Relaxed structures from a DFT study of CH2C(O)CO adsorbed on Cu(111)

They can include metastable forms and reference structures, such as a clean host or a free molecule. Learned potentials proposed many of the starting structures, and made any amorphous part.

A slab (C3Cu64H2O2), relaxed in rev-vdW-DF2 with the first 32 atoms held:
71
Lattice="10.2041 0 0 -5.102 8.837 0 0 0 25" pbc="T T F"
Cu 1.276 0.736 6
Cu 3.826 0.736 6
Cu 6.378 0.736 6
Cu 8.929 0.736 6
Cu 0 2.946 6
Cu 2.551 2.946 6
Cu 5.102 2.946 6
Cu 7.653 2.946 6
Cu -1.276 5.155 6
Cu 1.275 5.155 6
Cu 3.826 5.155 6
Cu 6.378 5.155 6
Cu -2.551 7.364 6
Cu 0 7.364 6
Cu 2.551 7.364 6
Cu 5.102 7.364 6
Cu 0 0 8.083
Cu 2.551 0 8.083
Cu 5.102 0 8.083
Cu 7.653 0 8.083
Cu -1.276 2.209 8.083
Cu 1.275 2.209 8.083
Cu 3.826 2.209 8.083
Cu 6.378 2.209 8.083
Cu -2.551 4.418 8.083
Cu 0 4.418 8.083
Cu 2.551 4.418 8.083
Cu 5.102 4.418 8.083
Cu -3.827 6.628 8.083
Cu -1.276 6.628 8.083
Cu 1.276 6.628 8.083
Cu 3.826 6.628 8.083
Cu -0.037 1.491 10.143
Cu 2.521 1.491 10.144
Cu 7.618 1.506 10.15
Cu -1.324 3.694 10.149
Cu 1.24 3.706 10.135
Cu -0.036 5.91 10.135
Cu 2.516 5.911 10.134
Cu -3.858 8.114 10.144
Cu -1.305 8.114 10.136
Cu 1.243 8.129 10.14
Cu 3.791 8.115 10.139
Cu 5.071 1.506 10.166
Cu 3.809 3.694 10.163
Cu 6.342 3.711 10.236
Cu -2.596 5.899 10.162
Cu 5.088 5.893 10.172
Cu 3.766 0.727 12.195
Cu 6.346 0.738 12.202
Cu 8.898 0.735 12.194
Cu 1.229 0.755 12.207
Cu -0.018 2.966 12.19
Cu 2.471 2.956 12.185
Cu -1.278 5.184 12.179
Cu 1.23 5.183 12.202
Cu 3.742 5.193 12.17
Cu -2.573 7.417 12.192
Cu -0.035 7.386 12.2
Cu 2.502 7.387 12.204
Cu 5.05 7.407 12.195
Cu 4.989 2.903 12.261
Cu 7.681 2.929 12.285
Cu 6.367 5.274 12.32
C 7.418 3.165 14.236
O 5.037 3.37 14.23
C 6.128 4.023 14.354
C 6.283 5.416 14.457
H 5.394 5.986 14.743
H -2.961 5.804 14.805
O 8.065 2.75 15.148

A slab (C3Cu64H2O2), relaxed in rev-vdW-DF2 with the first 32 atoms held:
71
Lattice="10.2041 0 0 -5.102 8.837 0 0 0 25" pbc="T T F"
Cu 1.276 0.736 6
Cu 3.826 0.736 6
Cu 6.378 0.736 6
Cu 8.929 0.736 6
Cu 0 2.946 6
Cu 2.551 2.946 6
Cu 5.102 2.946 6
Cu 7.653 2.946 6
Cu -1.276 5.155 6
Cu 1.275 5.155 6
Cu 3.826 5.155 6
Cu 6.378 5.155 6
Cu -2.551 7.364 6
Cu 0 7.364 6
Cu 2.551 7.364 6
Cu 5.102 7.364 6
Cu 0 0 8.083
Cu 2.551 0 8.083
Cu 5.102 0 8.083
Cu 7.653 0 8.083
Cu -1.276 2.209 8.083
Cu 1.275 2.209 8.083
Cu 3.826 2.209 8.083
Cu 6.378 2.209 8.083
Cu -2.551 4.418 8.083
Cu 0 4.418 8.083
Cu 2.551 4.418 8.083
Cu 5.102 4.418 8.083
Cu -3.827 6.628 8.083
Cu -1.276 6.628 8.083
Cu 1.276 6.628 8.083
Cu 3.826 6.628 8.083
Cu 7.619 1.496 10.134
Cu -1.301 3.698 10.141
Cu 1.254 3.691 10.147
Cu 6.344 3.698 10.137
Cu -2.582 5.908 10.134
Cu -0.036 5.91 10.14
Cu 2.518 5.904 10.144
Cu 5.074 5.906 10.137
Cu 1.24 8.12 10.14
Cu 3.796 8.121 10.141
Cu -0.016 1.485 10.163
Cu 2.523 1.485 10.233
Cu 5.05 1.486 10.161
Cu 3.783 3.693 10.152
Cu -3.858 8.135 10.163
Cu -1.313 8.144 10.17
Cu 6.373 0.758 12.188
Cu 8.853 0.756 12.192
Cu -0.05 2.983 12.199
Cu 5.086 2.998 12.177
Cu 7.617 2.973 12.198
Cu -1.317 5.172 12.205
Cu 1.222 5.199 12.195
Cu 3.796 5.203 12.194
Cu 6.341 5.173 12.202
Cu -2.598 7.341 12.168
Cu -0.028 7.367 12.191
Cu 2.509 7.384 12.206
Cu 5.035 7.357 12.187
Cu 1.15 0.718 12.267
Cu 3.882 0.734 12.324
Cu 2.513 3.043 12.274
C 2.564 2.745 14.231
O 1.534 0.589 14.257
C 2.649 1.2 14.364
C 3.934 0.633 14.457
H 4.752 1.271 14.803
H -1.124 8.419 14.759
O 2.533 3.531 15.127

A slab (C3Cu64H2O2), relaxed in rev-vdW-DF2 with the first 32 atoms held:
71
Lattice="10.2041 0 0 -5.102 8.837 0 0 0 25" pbc="T T F"
Cu 1.276 0.736 6
Cu 3.826 0.736 6
Cu 6.378 0.736 6
Cu 8.929 0.736 6
Cu 0 2.946 6
Cu 2.551 2.946 6
Cu 5.102 2.946 6
Cu 7.653 2.946 6
Cu -1.276 5.155 6
Cu 1.275 5.155 6
Cu 3.826 5.155 6
Cu 6.378 5.155 6
Cu -2.551 7.364 6
Cu 0 7.364 6
Cu 2.551 7.364 6
Cu 5.102 7.364 6
Cu 0 0 8.083
Cu 2.551 0 8.083
Cu 5.102 0 8.083
Cu 7.653 0 8.083
Cu -1.276 2.209 8.083
Cu 1.275 2.209 8.083
Cu 3.826 2.209 8.083
Cu 6.378 2.209 8.083
Cu -2.551 4.418 8.083
Cu 0 4.418 8.083
Cu 2.551 4.418 8.083
Cu 5.102 4.418 8.083
Cu -3.827 6.628 8.083
Cu -1.276 6.628 8.083
Cu 1.276 6.628 8.083
Cu 3.826 6.628 8.083
Cu -0.031 1.487 10.143
Cu 2.524 1.488 10.144
Cu 5.071 1.494 10.149
Cu 1.248 3.701 10.143
Cu 3.805 3.701 10.139
Cu 2.519 5.915 10.136
Cu 5.082 5.903 10.146
Cu -3.854 8.109 10.14
Cu -1.31 8.116 10.149
Cu 1.24 8.12 10.139
Cu 3.79 8.116 10.136
Cu 7.616 1.51 10.171
Cu -1.304 3.699 10.163
Cu 6.359 3.709 10.179
Cu -2.584 5.893 10.179
Cu -0.052 5.904 10.172
Cu 1.257 0.744 12.207
Cu 6.33 0.747 12.206
Cu 8.898 0.738 12.188
Cu 3.793 0.755 12.214
Cu 0.034 2.926 12.178
Cu 2.535 2.957 12.207
Cu 5.054 2.964 12.208
Cu 1.257 5.18 12.188
Cu 3.756 5.175 12.184
Cu -2.591 7.395 12.209
Cu -0.034 7.399 12.206
Cu 2.506 7.389 12.199
Cu 5.049 7.414 12.184
Cu 7.615 2.919 12.252
Cu -1.274 5.2 12.255
Cu 6.27 5.216 12.294
O -1.735 3.944 13.79
C 6.408 5.128 14.287
C 7.656 4.4 14.755
O 5.578 5.608 15.013
C -2.334 4.255 16.076
H -1.448 3.737 16.441
H 7.152 4.66 16.785

A slab (C3Cu64H2O2), relaxed in rev-vdW-DF2 with the first 32 atoms held:
71
Lattice="10.2041 0 0 -5.102 8.837 0 0 0 25" pbc="T T F"
Cu 1.276 0.736 6
Cu 3.826 0.736 6
Cu 6.378 0.736 6
Cu 8.929 0.736 6
Cu 0 2.946 6
Cu 2.551 2.946 6
Cu 5.102 2.946 6
Cu 7.653 2.946 6
Cu -1.276 5.155 6
Cu 1.275 5.155 6
Cu 3.826 5.155 6
Cu 6.378 5.155 6
Cu -2.551 7.364 6
Cu 0 7.364 6
Cu 2.551 7.364 6
Cu 5.102 7.364 6
Cu 0 0 8.083
Cu 2.551 0 8.083
Cu 5.102 0 8.083
Cu 7.653 0 8.083
Cu -1.276 2.209 8.083
Cu 1.275 2.209 8.083
Cu 3.826 2.209 8.083
Cu 6.378 2.209 8.083
Cu -2.551 4.418 8.083
Cu 0 4.418 8.083
Cu 2.551 4.418 8.083
Cu 5.102 4.418 8.083
Cu -3.827 6.628 8.083
Cu -1.276 6.628 8.083
Cu 1.276 6.628 8.083
Cu 3.826 6.628 8.083
Cu -0.031 1.495 10.133
Cu 2.532 1.484 10.142
Cu -1.306 3.703 10.136
Cu 1.242 3.702 10.139
Cu 3.798 3.694 10.139
Cu 6.34 3.695 10.148
Cu -2.581 5.911 10.144
Cu 2.517 5.911 10.138
Cu 5.07 5.909 10.141
Cu -3.854 8.122 10.135
Cu 3.793 8.121 10.137
Cu 5.072 1.475 10.193
Cu 7.607 1.487 10.16
Cu -0.038 5.928 10.162
Cu -1.292 8.122 10.192
Cu 1.22 8.123 10.207
Cu 1.214 0.758 12.184
Cu 8.927 0.764 12.181
Cu -0.036 2.97 12.198
Cu 2.501 2.989 12.191
Cu 5.055 2.99 12.211
Cu 7.629 2.997 12.195
Cu -1.338 5.148 12.192
Cu 1.25 5.157 12.189
Cu 3.796 5.173 12.206
Cu 6.329 5.175 12.208
Cu -2.634 7.372 12.187
Cu 2.56 7.36 12.175
Cu 5.068 7.379 12.206
Cu 3.72 0.794 12.278
Cu 6.416 0.811 12.259
Cu -0.065 7.288 12.321
O 6.336 0.399 14.237
C 3.956 0.593 14.234
C 0.147 8.576 14.357
C -0.003 7.182 14.457
H 0.886 6.618 14.754
H -0.963 6.79 14.801
O 3.307 1.013 15.142

A slab (C3Cu64H2O2), relaxed in rev-vdW-DF2 with the first 32 atoms held:
71
Lattice="10.2041 0 0 -5.102 8.837 0 0 0 25" pbc="T T F"
Cu 1.276 0.736 6
Cu 3.826 0.736 6
Cu 6.378 0.736 6
Cu 8.929 0.736 6
Cu 0 2.946 6
Cu 2.551 2.946 6
Cu 5.102 2.946 6
Cu 7.653 2.946 6
Cu -1.276 5.155 6
Cu 1.275 5.155 6
Cu 3.826 5.155 6
Cu 6.378 5.155 6
Cu -2.551 7.364 6
Cu 0 7.364 6
Cu 2.551 7.364 6
Cu 5.102 7.364 6
Cu 0 0 8.083
Cu 2.551 0 8.083
Cu 5.102 0 8.083
Cu 7.653 0 8.083
Cu -1.276 2.209 8.083
Cu 1.275 2.209 8.083
Cu 3.826 2.209 8.083
Cu 6.378 2.209 8.083
Cu -2.551 4.418 8.083
Cu 0 4.418 8.083
Cu 2.551 4.418 8.083
Cu 5.102 4.418 8.083
Cu -3.827 6.628 8.083
Cu -1.276 6.628 8.083
Cu 1.276 6.628 8.083
Cu 3.826 6.628 8.083
Cu 5.079 1.491 10.139
Cu -1.306 3.694 10.141
Cu 1.252 3.698 10.137
Cu 3.801 3.704 10.138
Cu 6.348 3.7 10.143
Cu -2.583 5.905 10.139
Cu -0.031 5.906 10.146
Cu -1.305 8.123 10.135
Cu -0.018 1.481 10.16
Cu 2.506 1.483 10.168
Cu 7.637 1.481 10.153
Cu 2.516 5.92 10.172
Cu 5.07 5.921 10.158
Cu -3.863 8.132 10.157
Cu 1.259 8.105 10.171
Cu 3.777 8.106 10.153
Cu 8.9 0.745 12.219
Cu 3.819 0.762 12.194
Cu 6.334 0.775 12.199
Cu -0.038 2.992 12.18
Cu 2.531 2.991 12.195
Cu 5.076 2.972 12.207
Cu 7.622 2.96 12.199
Cu 1.213 5.149 12.192
Cu -1.327 5.168 12.209
Cu 3.8 5.155 12.203
Cu 6.339 5.183 12.2
Cu -2.57 7.369 12.178
Cu -0.071 7.375 12.187
Cu 5.049 7.398 12.214
Cu 1.322 0.805 12.291
Cu 2.456 7.348 12.297
C 4.681 8.61 13.873
O 2.608 7.426 14.216
O 0.596 0.388 14.263
C 3.642 8.007 14.782
C 3.855 8.104 16.123
H 4.748 8.605 16.492
H 3.142 7.682 16.83
